Relaxed structures: Pmn21 Cu2ZnSiS4(010) on P21/c Ba2Bi2O5(100)

1 cell of Cu2ZnSiS4(010) on 1 of Ba2Bi2O5(100), with [001] along [001]; the film is strained by +3.6% and −0.5% in the plane and −1.5% along its normal. The learned potential PET-MAD placed the film on the substrate, for up to three pairs of terminations. DFT then relaxed up to 6 Å on each side of the interface, with the rest of the substrate held and the rest of the film rigid, and the same atoms of each slab alone.

The interface (12 Ba, 12 Bi, 12 Cu, 30 O, 24 S, 6 Si and 6 Zn atoms), relaxed in r2SCAN+rVV10:
102
Lattice="6.07 0 0 0 7.5427 0 0 0 53.76" pbc="T T F"
O 1.804 7.068 7.078
Bi 3.827 6.725 7.482
Bi 0.98 4.936 7.632
O 2.829 5.273 8.746
O 3.885 0.668 8.9
O 0.858 3.203 8.913
O 5.747 5.824 8.996
Ba 1.096 0.698 9.27
Ba 4.251 3.17 9.405
Ba 4.249 6.971 11.221
Ba 1.201 4.37 11.256
O 5.733 1.786 11.636
O 1.421 6.91 11.626
O 2.713 2.034 11.674
O 4.399 4.449 11.68
Bi 1.514 0.923 12.988
Bi 4.549 2.849 12.988
O 3.368 0 13.905
O 0.333 3.771 13.905
Bi 2.187 4.694 14.822
Bi 5.221 6.62 14.822
O 5.338 0.665 16.144
O 2.303 3.107 16.144
O 4.019 5.541 16.163
O 0.984 5.773 16.163
Ba 2.496 0.582 16.549
Ba 5.531 3.19 16.549
Ba 2.555 4.353 18.474
Ba 5.59 6.961 18.474
O 1.033 1.77 18.861
O 4.068 2.001 18.861
O 5.784 4.436 18.88
O 2.748 6.878 18.88
Bi 2.865 0.923 20.202
Bi 5.9 2.849 20.202
O 4.719 0 21.119
O 1.684 3.771 21.119
Bi 3.538 4.694 22.036
Bi 0.503 6.62 22.036
O 0.64 0.656 23.359
O 3.651 3.119 23.363
O 5.377 5.558 23.38
O 2.328 5.771 23.365
Ba 3.825 0.579 23.741
Ba 0.805 3.187 23.755
Ba 3.926 4.423 25.706
Ba 0.775 6.953 25.664
O 2.263 1.623 26.079
O 5.341 1.97 26.057
O 1.045 4.442 26.076
O 4.127 6.917 26.094
Bi 3.942 1.084 27.327
Bi 1.124 2.927 27.452
O 3.189 3.392 27.962
Cu 3.793 4.122 29.664
S 0.119 0.307 29.864
S 6.049 4.343 29.94
Cu 3.991 0.34 30.361
S 2.92 5.96 30.733
Si 0.763 6.077 30.909
Zn 0.744 2.337 31.028
S 3.101 2.296 31.028
Zn 3.819 6.04 32.894
S 0.093 6.089 32.946
Si 3.789 2.281 33.049
S 5.939 2.297 33.161
Cu 0.824 0.414 34.03
S 3.09 0.496 34.048
S 3.078 4.064 34.042
Cu 0.809 4.199 34.016
S 0.044 0.293 36.191
Cu 3.848 0.42 36.218
Cu 3.844 4.163 36.219
S 0.043 4.288 36.19
S 2.906 6.063 37.097
Si 0.762 6.062 37.194
Zn 0.774 2.291 37.296
S 3.111 2.291 37.31
S 0.076 6.062 39.218
Zn 3.808 6.062 39.233
Si 3.797 2.291 39.334
S 5.941 2.291 39.43
Cu 0.81 0.394 40.309
S 3.078 0.519 40.338
S 3.078 4.063 40.338
Cu 0.811 4.189 40.309
S 0.038 0.299 42.471
Cu 3.836 0.428 42.513
Cu 3.836 4.162 42.511
S 0.039 4.288 42.47
S 2.909 6.065 43.375
Si 0.769 6.064 43.459
Zn 0.772 2.292 43.591
S 3.111 2.296 43.598
S 0.043 6.062 45.478
Zn 3.737 6.069 45.563
Si 3.768 2.295 45.658
S 5.931 2.291 45.757
Cu 1.034 0.426 46.048
Cu 1.034 4.153 46.051
S 3.13 0.532 46.7
S 3.132 4.06 46.699

The strained slab of Pmn21 Cu2ZnSiS4(010) alone (12 Cu, 24 S, 6 Si and 6 Zn atoms), relaxed in r2SCAN+rVV10:
48
Lattice="6.07 0 0 0 7.5427 0 0 0 30.24" pbc="T T F"
S 0.077 0.27 6.681
S 0.078 4.277 6.681
Cu 4.038 0.363 7.305
Cu 4.038 4.183 7.304
S 2.882 6.044 7.631
Si 0.709 6.045 7.724
Zn 0.685 2.274 7.817
S 3.062 2.273 7.892
S 0.069 6.044 9.782
Zn 3.8 6.045 9.793
Si 3.785 2.273 9.922
S 5.93 2.272 10
Cu 0.79 0.374 10.872
S 3.058 0.495 10.912
S 3.059 4.051 10.912
Cu 0.79 4.17 10.871
S 0.028 0.272 13.046
S 0.027 4.266 13.045
Cu 3.832 0.398 13.074
Cu 3.828 4.141 13.074
Si 0.746 6.04 14.049
S 2.89 6.041 13.952
Zn 0.758 2.269 14.151
S 3.095 2.269 14.165
S 0.06 6.04 16.073
Zn 3.792 6.04 16.088
Si 3.781 2.269 16.189
S 5.924 2.269 16.286
Cu 0.794 0.372 17.165
S 3.062 0.497 17.193
S 3.062 4.041 17.193
Cu 0.795 4.167 17.164
S 0.022 0.277 19.327
S 0.023 4.266 19.325
Cu 3.82 0.406 19.368
Cu 3.82 4.14 19.366
S 2.893 6.043 20.23
Si 0.752 6.042 20.314
Zn 0.756 2.27 20.446
S 3.095 2.274 20.453
S 0.027 6.04 22.333
Zn 3.721 6.047 22.418
Si 3.752 2.273 22.513
S 5.915 2.269 22.612
Cu 1.017 0.404 22.903
Cu 1.018 4.131 22.906
S 3.114 0.51 23.555
S 3.116 4.038 23.554
